Relaxed structures from a DFT study of P at the (11-21)[1-100] symmetric tilt grain boundary in hcp Ru

They can include metastable forms and reference structures, such as a clean host or a free molecule. Learned potentials proposed many of the starting structures, and made any amorphous part.

A periodic cell (PRu159), relaxed in r2SCAN with the first 28 atoms held:
160
Lattice="9.3673 0 0 -4.6836 8.9433 0 0 0 25.8807" pbc="T T T"
Ru 2.342 2.517 0
Ru 7.025 2.517 0
Ru 0 6.989 0
Ru 4.684 6.989 0
Ru 1.033 0.376 0.723
Ru 5.717 0.376 0.723
Ru -1.309 4.848 0.723
Ru 3.375 4.848 0.723
Ru 0.158 2.822 1.337
Ru 4.842 2.822 1.337
Ru -2.184 7.294 1.337
Ru 2.5 7.294 1.337
Ru 3.35 0.806 1.944
Ru 8.034 0.806 1.944
Ru 1.008 5.278 1.944
Ru 5.692 5.278 1.944
Ru 1.333 0.806 23.937
Ru 6.017 0.806 23.937
Ru -1.008 5.278 23.937
Ru 3.675 5.278 23.937
Ru -0.158 2.822 24.543
Ru 4.526 2.822 24.543
Ru -2.5 7.294 24.543
Ru 2.184 7.294 24.543
Ru 3.65 0.376 25.157
Ru 8.334 0.376 25.157
Ru 1.309 4.848 25.157
Ru 5.992 4.848 25.157
Ru 2.497 3.231 2.606
Ru 7.181 3.23 2.606
Ru 0.156 7.702 2.607
Ru 4.839 7.702 2.607
Ru 0.97 1.208 3.248
Ru -1.371 5.677 3.247
Ru 3.312 5.678 3.248
Ru 5.653 1.208 3.251
Ru 0.189 3.663 3.887
Ru 4.873 3.663 3.888
Ru -2.153 8.135 3.885
Ru 2.53 8.134 3.884
Ru 3.312 1.635 4.537
Ru 0.966 6.106 4.542
Ru 5.65 6.104 4.541
Ru 7.991 1.637 4.553
Ru 2.527 4.08 5.189
Ru 7.208 4.08 5.192
Ru 0.184 8.543 5.194
Ru 4.869 8.551 5.19
Ru 5.652 2.049 5.835
Ru 0.971 2.05 5.833
Ru -1.372 6.522 5.834
Ru 3.312 6.518 5.831
Ru 2.523 0.017 6.468
Ru 7.204 0.012 6.463
Ru 0.185 4.492 6.465
Ru 4.864 4.49 6.47
Ru 8.008 2.45 7.105
Ru 3.309 2.455 7.123
Ru 0.966 6.929 7.112
Ru 5.652 6.933 7.104
Ru 0.19 0.413 7.753
Ru 4.863 0.423 7.752
Ru -2.158 4.9 7.763
Ru 2.527 4.901 7.75
Ru 0.965 2.867 8.386
Ru 5.632 2.867 8.409
Ru -1.379 7.324 8.412
Ru 3.31 7.341 8.398
Ru 2.535 0.843 9.05
Ru 7.207 0.822 9.048
Ru 0.17 5.301 9.073
Ru 4.874 5.33 9.052
P -1.351 3.338 9.587
Ru 3.326 3.306 9.692
Ru -3.705 7.78 9.696
Ru 0.975 7.776 9.692
Ru 0.129 1.301 10.324
Ru 4.829 1.263 10.344
Ru -2.186 5.738 10.337
Ru 2.495 5.754 10.328
Ru 1.049 3.715 11.035
Ru 5.665 3.697 10.982
Ru -1.342 8.166 10.993
Ru 3.344 8.196 10.987
Ru 7.199 1.768 11.509
Ru 2.508 1.671 11.582
Ru 0.181 6.197 11.596
Ru 4.834 6.162 11.591
Ru 3.376 4.122 12.195
Ru -3.646 8.605 12.214
Ru -1.214 4.14 12.264
Ru 1.111 8.646 12.255
Ru -0.051 1.935 12.977
Ru 4.596 1.963 12.991
Ru -2.393 6.428 12.959
Ru 2.329 6.424 12.953
Ru 6.016 4.056 13.646
Ru 1.303 4.067 13.657
Ru -1.023 8.531 13.655
Ru 3.657 8.526 13.668
Ru 6.86 1.59 14.222
Ru 2.195 1.618 14.25
Ru -0.17 6.081 14.265
Ru 4.538 6.078 14.262
Ru -1.028 3.632 14.875
Ru 3.68 3.639 14.898
Ru -3.348 8.113 14.88
Ru 1.322 8.105 14.88
Ru -0.176 1.216 15.548
Ru 4.51 1.214 15.549
Ru -2.505 5.687 15.541
Ru 2.175 5.686 15.543
Ru 1.374 3.24 16.181
Ru 6.055 3.231 16.167
Ru -0.975 7.71 16.186
Ru 3.713 7.709 16.185
Ru 2.148 0.791 16.824
Ru 6.834 0.789 16.819
Ru -0.192 5.258 16.822
Ru 4.493 5.265 16.831
Ru -0.972 2.822 17.481
Ru 3.712 2.824 17.475
Ru -3.312 7.295 17.475
Ru 1.371 7.295 17.48
Ru -0.187 0.383 18.127
Ru 4.496 0.383 18.129
Ru -2.53 4.853 18.124
Ru 2.155 4.856 18.125
Ru 1.368 2.418 18.769
Ru 6.053 2.417 18.767
Ru -0.972 6.888 18.77
Ru 3.71 6.89 18.771
Ru -0.185 4.452 19.407
Ru 4.499 4.452 19.406
Ru -2.527 8.924 19.406
Ru 2.157 8.925 19.406
Ru -0.972 2.018 20.045
Ru 3.711 2.019 20.046
Ru -3.315 6.491 20.045
Ru 1.369 6.49 20.044
Ru 2.154 4.051 20.69
Ru 6.839 4.051 20.689
Ru -0.187 8.522 20.69
Ru 4.496 8.522 20.691
Ru 1.374 1.611 21.34
Ru 6.056 1.611 21.339
Ru -0.968 6.082 21.34
Ru 3.715 6.082 21.34
Ru -0.19 3.643 21.993
Ru 4.494 3.644 21.993
Ru -2.531 8.115 21.993
Ru 2.152 8.115 21.993
Ru 3.71 1.193 22.631
Ru 8.394 1.193 22.631
Ru 1.368 5.665 22.631
Ru 6.053 5.665 22.631
Ru 2.185 3.222 23.272
Ru 6.868 3.222 23.271
Ru -0.157 7.694 23.272
Ru 4.526 7.693 23.271

A periodic cell (PRu160), relaxed in r2SCAN with the first 28 atoms held:
161
Lattice="9.3673 0 0 -4.6836 8.9433 0 0 0 25.8807" pbc="T T T"
Ru 2.342 2.517 0
Ru 7.025 2.517 0
Ru 0 6.989 0
Ru 4.684 6.989 0
Ru 1.033 0.376 0.723
Ru 5.717 0.376 0.723
Ru -1.309 4.848 0.723
Ru 3.375 4.848 0.723
Ru 0.158 2.822 1.337
Ru 4.842 2.822 1.337
Ru -2.184 7.294 1.337
Ru 2.5 7.294 1.337
Ru 3.35 0.806 1.944
Ru 8.034 0.806 1.944
Ru 1.008 5.278 1.944
Ru 5.692 5.278 1.944
Ru 1.333 0.806 23.937
Ru 6.017 0.806 23.937
Ru -1.008 5.278 23.937
Ru 3.675 5.278 23.937
Ru -0.158 2.822 24.543
Ru 4.526 2.822 24.543
Ru -2.5 7.294 24.543
Ru 2.184 7.294 24.543
Ru 3.65 0.376 25.157
Ru 8.334 0.376 25.157
Ru 1.309 4.848 25.157
Ru 5.992 4.848 25.157
Ru 2.501 3.232 2.596
Ru 7.184 3.232 2.598
Ru 0.159 7.704 2.598
Ru 4.843 7.703 2.599
Ru 0.977 1.207 3.236
Ru 5.661 1.206 3.235
Ru -1.365 5.678 3.236
Ru 3.319 5.678 3.235
Ru 0.194 3.662 3.87
Ru 4.877 3.662 3.872
Ru -2.148 8.133 3.871
Ru 2.537 8.134 3.872
Ru 3.317 1.633 4.516
Ru 8.001 1.633 4.519
Ru 0.975 6.106 4.521
Ru 5.659 6.105 4.522
Ru 2.536 4.077 5.166
Ru 7.22 4.077 5.168
Ru 0.196 8.547 5.169
Ru 4.879 8.549 5.169
Ru 0.983 2.047 5.806
Ru 5.667 2.05 5.808
Ru -1.361 6.519 5.809
Ru 3.324 6.521 5.809
Ru 2.538 0.015 6.441
Ru 7.222 0.02 6.444
Ru 0.194 4.488 6.446
Ru 4.879 4.491 6.445
Ru 3.331 2.456 7.07
Ru 8.01 2.457 7.076
Ru 0.986 6.926 7.079
Ru 5.669 6.93 7.084
Ru 0.201 0.431 7.727
Ru 4.886 0.427 7.715
Ru -2.139 4.893 7.724
Ru 2.542 4.899 7.708
Ru 0.984 2.865 8.357
Ru 5.666 2.872 8.37
Ru -1.355 7.34 8.362
Ru 3.328 7.35 8.362
Ru 2.555 0.84 8.994
Ru 7.238 0.846 9.017
Ru 0.205 5.32 9.019
Ru 4.892 5.323 9.019
Ru 3.334 3.301 9.631
Ru -1.338 3.281 9.657
Ru -3.68 7.775 9.662
Ru 0.99 7.779 9.659
Ru 0.186 1.27 10.305
Ru 4.861 1.259 10.294
Ru -2.156 5.734 10.285
Ru 2.521 5.763 10.264
Ru 1.013 3.711 10.917
Ru 5.691 3.681 10.94
Ru -1.313 8.142 10.947
Ru 3.373 8.181 10.945
Ru 2.55 1.586 11.517
Ru 7.204 1.674 11.593
Ru 0.156 6.135 11.577
Ru 4.869 6.211 11.566
Ru 3.478 4.212 12.103
Ru -1.324 4.09 12.168
Ru -3.62 8.576 12.245
Ru 1.055 8.594 12.184
Ru 2.474 6.532 12.813
Ru 4.8 1.97 12.874
Ru -2.309 6.412 12.888
Ru 0.03 2.004 12.959
P 2.279 2.901 13.31
Ru 0.907 4.518 13.408
Ru -1.01 8.489 13.585
Ru 6.017 4.087 13.653
Ru 3.659 8.597 13.679
Ru 6.855 1.636 14.317
Ru 4.459 6.025 14.258
Ru -0.313 6.258 14.443
Ru 2.209 1.221 14.522
Ru -1.008 3.637 14.916
Ru -3.436 7.956 14.946
Ru 1.36 8.11 14.89
Ru 3.746 3.619 14.962
Ru 2.147 5.686 15.536
Ru -0.16 1.204 15.609
Ru 4.568 1.191 15.586
Ru -2.519 5.672 15.62
Ru 1.352 3.246 16.202
Ru 6.029 3.243 16.217
Ru 3.68 7.696 16.2
Ru -1.026 7.756 16.301
Ru 6.835 0.784 16.855
Ru -0.211 5.263 16.856
Ru 4.467 5.273 16.863
Ru 2.101 0.783 16.951
Ru -0.975 2.833 17.495
Ru 3.705 2.829 17.494
Ru -3.339 7.279 17.534
Ru 1.355 7.295 17.492
Ru 2.135 4.863 18.135
Ru -0.199 0.384 18.162
Ru 4.499 0.394 18.173
Ru 6.824 4.852 18.154
Ru 1.358 2.436 18.79
Ru 6.05 2.422 18.796
Ru -0.984 6.899 18.805
Ru 3.687 6.886 18.797
Ru 4.486 4.45 19.426
Ru -0.2 4.457 19.434
Ru 2.144 8.927 19.437
Ru -2.539 8.925 19.463
Ru -0.982 2.02 20.066
Ru 3.703 2.021 20.078
Ru -3.326 6.485 20.077
Ru 1.356 6.489 20.064
Ru 6.83 4.05 20.715
Ru 2.146 4.054 20.708
Ru -0.192 8.524 20.719
Ru 4.489 8.521 20.714
Ru 1.364 1.617 21.362
Ru 6.05 1.611 21.358
Ru -0.978 6.083 21.364
Ru 3.707 6.082 21.357
Ru -0.195 3.644 22.002
Ru 4.49 3.645 22.007
Ru -2.536 8.115 22.012
Ru 2.147 8.114 22.005
Ru 3.706 1.196 22.643
Ru 8.388 1.195 22.642
Ru 1.363 5.665 22.642
Ru 6.046 5.665 22.646
Ru 2.183 3.225 23.281
Ru 6.866 3.223 23.283
Ru -0.159 7.694 23.285
Ru 4.523 7.694 23.284

A slab (PRu159, net moment 3.8 μB), relaxed in r2SCAN with the first 28 atoms held:
160
Lattice="9.3673 0 0 -4.6836 8.9433 0 0 0 37.85" pbc="T T F"
Ru 1.324 0.808 16.659
Ru 6.008 0.808 16.659
Ru -1.018 5.279 16.659
Ru 3.666 5.279 16.659
Ru -0.171 2.824 17.26
Ru 4.512 2.824 17.26
Ru -2.513 7.295 17.26
Ru 2.17 7.295 17.26
Ru 3.639 0.375 17.881
Ru 8.323 0.375 17.881
Ru 1.298 4.847 17.881
Ru 5.981 4.847 17.881
Ru 2.342 2.521 18.608
Ru 7.025 2.521 18.608
Ru 0 6.993 18.608
Ru 4.683 6.993 18.608
Ru 1.017 0.392 19.326
Ru 5.701 0.392 19.326
Ru -1.324 4.863 19.326
Ru 3.359 4.863 19.326
Ru 0.151 2.844 19.934
Ru 4.834 2.844 19.934
Ru -2.191 7.316 19.934
Ru 2.492 7.316 19.934
Ru 3.34 0.829 20.549
Ru 8.024 0.829 20.549
Ru 0.998 5.301 20.549
Ru 5.682 5.301 20.549
Ru 6.064 4.053 6.482
Ru -0.981 8.514 6.495
Ru 3.728 8.537 6.489
P 1.257 3.999 6.751
Ru 6.822 1.606 7.041
Ru 2.112 1.678 7.037
Ru -0.169 6.078 7.042
Ru 4.525 6.137 7.064
Ru -0.985 3.654 7.637
Ru 3.778 3.692 7.607
Ru 1.374 8.142 7.608
Ru -3.28 8.162 7.613
Ru 4.49 1.214 8.214
Ru -2.512 5.699 8.218
Ru 2.179 5.698 8.221
Ru -0.192 1.194 8.256
Ru 6.011 3.264 8.896
Ru -0.983 7.717 8.907
Ru 3.69 7.743 8.929
Ru 1.333 3.244 8.977
Ru 2.138 0.827 9.532
Ru 6.814 0.826 9.541
Ru 4.487 5.3 9.539
Ru -0.202 5.297 9.557
Ru -0.978 2.844 10.198
Ru 3.703 2.849 10.189
Ru -3.317 7.315 10.194
Ru 1.368 7.319 10.198
Ru -0.201 0.409 10.849
Ru 4.482 0.398 10.833
Ru -2.542 4.877 10.838
Ru 2.145 4.886 10.84
Ru 1.363 2.431 11.515
Ru 6.045 2.437 11.501
Ru -0.98 6.904 11.495
Ru 3.706 6.914 11.501
Ru 6.829 0.001 12.13
Ru -0.195 4.469 12.13
Ru 4.487 4.469 12.126
Ru -2.534 8.939 12.134
Ru -0.985 2.033 12.771
Ru 3.702 2.033 12.762
Ru -3.324 6.503 12.764
Ru 1.362 6.504 12.767
Ru 2.147 4.066 13.415
Ru 6.828 4.065 13.412
Ru -0.198 8.535 13.408
Ru 4.489 8.535 13.413
Ru 1.365 1.623 14.062
Ru 6.047 1.621 14.064
Ru -0.978 6.092 14.064
Ru 3.706 6.093 14.065
Ru -0.2 3.652 14.715
Ru 4.484 3.652 14.713
Ru -2.543 8.123 14.714
Ru 2.143 8.123 14.717
Ru 3.7 1.199 15.353
Ru 8.384 1.2 15.355
Ru 1.358 5.671 15.353
Ru 6.043 5.668 15.355
Ru 2.177 3.227 15.995
Ru 6.861 3.227 15.996
Ru -0.165 7.699 15.995
Ru 4.519 7.699 15.997
Ru 2.49 3.248 21.213
Ru 7.174 3.248 21.212
Ru 0.148 7.72 21.212
Ru 4.832 7.72 21.212
Ru 0.962 1.221 21.85
Ru 5.645 1.222 21.85
Ru -1.38 5.693 21.85
Ru 3.304 5.693 21.85
Ru 0.177 3.672 22.486
Ru 4.861 3.672 22.486
Ru -2.165 8.143 22.486
Ru 2.519 8.143 22.486
Ru 3.298 1.64 23.141
Ru 7.982 1.64 23.141
Ru 0.956 6.112 23.141
Ru 5.64 6.112 23.141
Ru 2.517 4.081 23.789
Ru 7.201 4.081 23.789
Ru 0.175 8.552 23.789
Ru 4.859 8.553 23.789
Ru 0.957 2.053 24.435
Ru 5.641 2.053 24.435
Ru -1.385 6.525 24.435
Ru 3.299 6.525 24.435
Ru 2.515 0.02 25.076
Ru 7.198 0.021 25.076
Ru 0.173 4.492 25.076
Ru 4.856 4.492 25.076
Ru 3.3 2.456 25.716
Ru 7.983 2.456 25.716
Ru 0.958 6.927 25.716
Ru 5.642 6.927 25.716
Ru 0.176 0.423 26.351
Ru 4.86 0.423 26.351
Ru -2.166 4.895 26.351
Ru 2.518 4.895 26.351
Ru 0.955 2.869 27.009
Ru 5.639 2.869 27.009
Ru -1.387 7.341 27.009
Ru 3.297 7.341 27.009
Ru 2.52 0.831 27.649
Ru 7.203 0.831 27.649
Ru 0.178 5.303 27.649
Ru 4.861 5.303 27.649
Ru -1.389 3.28 28.304
Ru 3.294 3.28 28.304
Ru -3.731 7.751 28.304
Ru 0.952 7.751 28.304
Ru 0.164 1.25 28.926
Ru 4.847 1.25 28.927
Ru -2.178 5.722 28.927
Ru 2.505 5.722 28.927
Ru 0.974 3.682 29.624
Ru 5.658 3.682 29.625
Ru -1.368 8.153 29.625
Ru 3.316 8.153 29.624
Ru 2.541 1.672 30.236
Ru 7.225 1.672 30.236
Ru 0.199 6.144 30.235
Ru 4.883 6.144 30.236
Ru -1.375 4.098 30.796
Ru 3.309 4.098 30.795
Ru -3.717 8.571 30.795
Ru 0.967 8.57 30.795
Ru 0.185 2.038 31.351
Ru 4.869 2.038 31.351
Ru -2.157 6.509 31.351
Ru 2.527 6.51 31.352

A slab (PRu160, net moment 3.5 μB), relaxed in r2SCAN with the first 28 atoms held:
161
Lattice="9.3673 0 0 -4.6836 8.9433 0 0 0 37.85" pbc="T T F"
Ru 1.324 0.808 16.659
Ru 6.008 0.808 16.659
Ru -1.018 5.279 16.659
Ru 3.666 5.279 16.659
Ru -0.171 2.824 17.26
Ru 4.512 2.824 17.26
Ru -2.513 7.295 17.26
Ru 2.17 7.295 17.26
Ru 3.639 0.375 17.881
Ru 8.323 0.375 17.881
Ru 1.298 4.847 17.881
Ru 5.981 4.847 17.881
Ru 2.342 2.521 18.608
Ru 7.025 2.521 18.608
Ru 0 6.993 18.608
Ru 4.683 6.993 18.608
Ru 1.017 0.392 19.326
Ru 5.701 0.392 19.326
Ru -1.324 4.863 19.326
Ru 3.359 4.863 19.326
Ru 0.151 2.844 19.934
Ru 4.834 2.844 19.934
Ru -2.191 7.316 19.934
Ru 2.492 7.316 19.934
Ru 3.34 0.829 20.549
Ru 8.024 0.829 20.549
Ru 0.998 5.301 20.549
Ru 5.682 5.301 20.549
P -0.109 1.953 6.085
Ru 1.348 4.02 6.443
Ru 5.981 4.053 6.487
Ru -0.953 8.535 6.495
Ru 3.752 8.57 6.456
Ru 2.132 1.602 7.033
Ru 6.819 1.632 7.017
Ru 4.478 6.142 7.045
Ru -0.184 6.118 7.057
Ru -0.995 3.689 7.597
Ru 3.695 3.666 7.589
Ru -3.282 8.105 7.631
Ru 1.393 8.155 7.595
Ru 4.522 1.214 8.238
Ru -2.531 5.692 8.225
Ru 2.17 5.707 8.221
Ru -0.167 1.202 8.31
Ru 1.36 3.277 8.915
Ru 6.036 3.259 8.906
Ru -0.986 7.74 8.924
Ru 3.698 7.734 8.92
Ru 2.139 0.819 9.545
Ru 6.831 0.825 9.537
Ru 4.48 5.285 9.535
Ru -0.203 5.299 9.552
Ru -0.977 2.845 10.206
Ru 3.702 2.835 10.195
Ru -3.318 7.314 10.198
Ru 1.371 7.316 10.191
Ru 4.487 0.406 10.844
Ru -2.54 4.884 10.836
Ru 2.143 4.881 10.831
Ru -0.195 0.398 10.876
Ru 1.362 2.438 11.496
Ru 6.049 2.437 11.491
Ru -0.976 6.909 11.5
Ru 3.704 6.902 11.501
Ru -0.195 4.47 12.131
Ru 4.489 4.466 12.124
Ru -2.533 8.941 12.134
Ru 2.15 8.939 12.129
Ru -0.985 2.034 12.771
Ru 3.705 2.031 12.766
Ru -3.322 6.501 12.768
Ru 1.363 6.504 12.764
Ru 2.146 4.063 13.409
Ru 6.829 4.063 13.41
Ru -0.195 8.536 13.416
Ru 4.488 8.534 13.415
Ru 1.364 1.622 14.066
Ru 6.048 1.62 14.064
Ru -0.978 6.091 14.065
Ru 3.707 6.09 14.062
Ru 4.485 3.65 14.715
Ru -0.199 3.651 14.715
Ru -2.54 8.123 14.717
Ru 2.143 8.122 14.717
Ru 3.7 1.199 15.355
Ru 8.385 1.198 15.356
Ru 1.36 5.67 15.352
Ru 6.043 5.67 15.354
Ru 2.178 3.227 15.994
Ru 6.861 3.226 15.995
Ru -0.164 7.697 15.996
Ru 4.519 7.697 15.997
Ru 2.49 3.248 21.213
Ru 7.174 3.248 21.212
Ru 0.148 7.72 21.213
Ru 4.832 7.719 21.212
Ru 0.961 1.221 21.85
Ru 5.645 1.222 21.85
Ru 3.304 5.693 21.85
Ru -1.38 5.693 21.85
Ru 0.177 3.672 22.486
Ru 4.861 3.672 22.487
Ru -2.165 8.143 22.487
Ru 2.519 8.143 22.487
Ru 3.298 1.64 23.141
Ru 7.982 1.64 23.141
Ru 0.957 6.111 23.141
Ru 5.64 6.111 23.141
Ru 2.517 4.081 23.789
Ru 7.201 4.081 23.789
Ru 0.176 8.552 23.789
Ru 4.859 8.552 23.789
Ru 0.957 2.053 24.435
Ru 5.641 2.053 24.435
Ru -1.385 6.524 24.435
Ru 3.299 6.524 24.435
Ru 2.515 0.02 25.076
Ru 7.198 0.02 25.076
Ru 0.173 4.492 25.076
Ru 4.857 4.492 25.076
Ru 3.3 2.456 25.716
Ru 7.984 2.456 25.716
Ru 0.958 6.927 25.716
Ru 5.642 6.927 25.716
Ru 0.176 0.423 26.351
Ru 4.86 0.423 26.351
Ru -2.165 4.894 26.351
Ru 2.518 4.894 26.351
Ru 0.955 2.869 27.009
Ru 5.639 2.869 27.009
Ru -1.387 7.341 27.009
Ru 3.297 7.341 27.009
Ru 2.52 0.831 27.649
Ru 7.203 0.831 27.649
Ru 0.178 5.302 27.649
Ru 4.861 5.302 27.649
Ru -1.389 3.279 28.304
Ru 3.295 3.279 28.304
Ru -3.731 7.751 28.304
Ru 0.953 7.751 28.304
Ru 0.164 1.25 28.927
Ru 4.847 1.25 28.927
Ru -2.178 5.721 28.927
Ru 2.505 5.721 28.927
Ru 0.974 3.681 29.625
Ru 5.657 3.681 29.625
Ru -1.368 8.153 29.625
Ru 3.316 8.153 29.625
Ru 2.541 1.672 30.236
Ru 7.225 1.672 30.236
Ru 0.2 6.144 30.236
Ru 4.883 6.144 30.236
Ru -1.375 4.098 30.795
Ru 3.309 4.098 30.795
Ru -3.717 8.57 30.795
Ru 0.967 8.57 30.795
Ru 0.185 2.038 31.352
Ru 4.869 2.038 31.351
Ru -2.157 6.509 31.352
Ru 2.527 6.51 31.352

A slab (PRu159, net moment 3.6 μB), relaxed in r2SCAN with the first 28 atoms held:
160
Lattice="9.3673 0 0 -4.6836 8.9433 0 0 0 37.85" pbc="T T F"
Ru 1.324 0.808 16.659
Ru 6.008 0.808 16.659
Ru -1.018 5.279 16.659
Ru 3.666 5.279 16.659
Ru -0.171 2.824 17.26
Ru 4.512 2.824 17.26
Ru -2.513 7.295 17.26
Ru 2.17 7.295 17.26
Ru 3.639 0.375 17.881
Ru 8.323 0.375 17.881
Ru 1.298 4.847 17.881
Ru 5.981 4.847 17.881
Ru 2.342 2.521 18.608
Ru 7.025 2.521 18.608
Ru 0 6.993 18.608
Ru 4.683 6.993 18.608
Ru 1.017 0.392 19.326
Ru 5.701 0.392 19.326
Ru -1.324 4.863 19.326
Ru 3.359 4.863 19.326
Ru 0.151 2.844 19.934
Ru 4.834 2.844 19.934
Ru -2.191 7.316 19.934
Ru 2.492 7.316 19.934
Ru 3.34 0.829 20.549
Ru 8.024 0.829 20.549
Ru 0.998 5.301 20.549
Ru 5.682 5.301 20.549
Ru 6.048 4.057 6.49
Ru -0.975 8.5 6.492
Ru 3.722 8.526 6.487
Ru 6.836 1.615 7.039
Ru 2.167 1.624 7.079
Ru -0.168 6.08 7.121
Ru 4.486 6.112 7.074
Ru -3.296 8.142 7.618
Ru 1.386 8.142 7.607
Ru -1 3.683 7.681
Ru 3.755 3.691 7.665
Ru -0.187 1.236 8.224
Ru 4.508 1.205 8.226
Ru -2.535 5.705 8.237
Ru 2.15 5.693 8.218
Ru 1.337 3.265 8.902
Ru 6.029 3.266 8.891
Ru -0.98 7.706 8.913
Ru 3.687 7.736 8.925
Ru 2.139 0.823 9.534
Ru 6.817 0.816 9.542
Ru -0.197 5.277 9.574
Ru 4.492 5.295 9.564
Ru -0.979 2.84 10.203
Ru 3.709 2.842 10.193
Ru -3.316 7.317 10.205
Ru 1.368 7.308 10.193
Ru -0.196 0.406 10.846
Ru 4.49 0.396 10.838
Ru -2.542 4.881 10.844
Ru 2.149 4.879 10.833
Ru 1.366 2.441 11.472
Ru 6.046 2.435 11.503
Ru -0.981 6.904 11.504
Ru 3.706 6.905 11.501
Ru 2.148 0.003 12.134
Ru -0.194 4.465 12.137
Ru 4.489 4.463 12.135
Ru 2.147 8.939 12.128
Ru -0.982 2.029 12.768
Ru 3.706 2.03 12.765
Ru -3.324 6.504 12.77
Ru 1.363 6.502 12.766
Ru 2.144 4.06 13.408
Ru 6.832 4.063 13.413
Ru -0.194 8.532 13.411
Ru 4.489 8.537 13.411
Ru 1.364 1.622 14.063
Ru 6.048 1.618 14.062
Ru -0.977 6.092 14.068
Ru 3.705 6.092 14.067
Ru -0.2 3.648 14.715
Ru 4.484 3.651 14.716
Ru -2.541 8.123 14.716
Ru 2.143 8.123 14.717
Ru 3.702 1.199 15.352
Ru 8.385 1.198 15.354
Ru 1.359 5.669 15.355
Ru 6.043 5.669 15.355
Ru 2.177 3.227 15.994
Ru 6.861 3.226 15.995
Ru -0.165 7.698 15.995
Ru 4.519 7.698 15.996
Ru 2.49 3.248 21.213
Ru 7.174 3.247 21.213
Ru 0.148 7.72 21.212
Ru 4.832 7.719 21.212
Ru 0.961 1.22 21.848
Ru 5.645 1.221 21.85
Ru -1.38 5.693 21.85
Ru 3.304 5.694 21.851
Ru 0.178 3.672 22.486
Ru 4.86 3.673 22.486
Ru -2.165 8.143 22.487
Ru 2.52 8.144 22.489
Ru 3.299 1.64 23.14
Ru 7.983 1.64 23.14
Ru 0.957 6.112 23.142
Ru 5.641 6.111 23.142
Ru 2.517 4.083 23.788
Ru 7.201 4.081 23.79
Ru 0.175 8.552 23.789
Ru 4.86 8.552 23.792
Ru 0.958 2.052 24.433
Ru 5.642 2.054 24.431
Ru -1.385 6.525 24.437
Ru 3.3 6.524 24.439
Ru 2.515 0.018 25.075
Ru 7.2 0.021 25.078
Ru 0.169 4.494 25.072
Ru 4.859 4.492 25.077
Ru 3.303 2.457 25.713
Ru 7.986 2.456 25.718
Ru 0.957 6.93 25.716
Ru 5.641 6.926 25.722
Ru 0.175 0.419 26.35
Ru 4.862 0.426 26.351
Ru -2.164 4.897 26.36
Ru 2.517 4.899 26.356
Ru 0.957 2.861 26.973
Ru 5.64 2.868 27.006
Ru -1.387 7.347 27.013
Ru 3.296 7.343 27.019
Ru 0.177 5.306 27.644
Ru 2.519 0.833 27.652
Ru 7.209 0.835 27.659
Ru 4.856 5.297 27.655
Ru -1.382 3.287 28.313
Ru 3.293 3.281 28.306
Ru -3.733 7.747 28.315
Ru 0.952 7.76 28.298
Ru 0.168 1.252 28.929
Ru 4.851 1.259 28.925
Ru -2.178 5.721 28.942
Ru 2.513 5.738 28.934
Ru 0.986 3.663 29.538
Ru 5.676 3.676 29.609
Ru -1.377 8.153 29.623
Ru 3.323 8.168 29.628
Ru 2.555 1.623 30.218
Ru 7.23 1.673 30.253
Ru 0.159 6.149 30.252
Ru 4.848 6.128 30.26
Ru -1.396 4.092 30.832
Ru 3.285 4.062 30.815
Ru -3.737 8.603 30.804
Ru 0.969 8.579 30.793
Ru 0.223 2.09 31.394
Ru 4.885 2.053 31.354
Ru -2.233 6.515 31.362
Ru 2.501 6.481 31.407
P 1.046 4.415 31.764
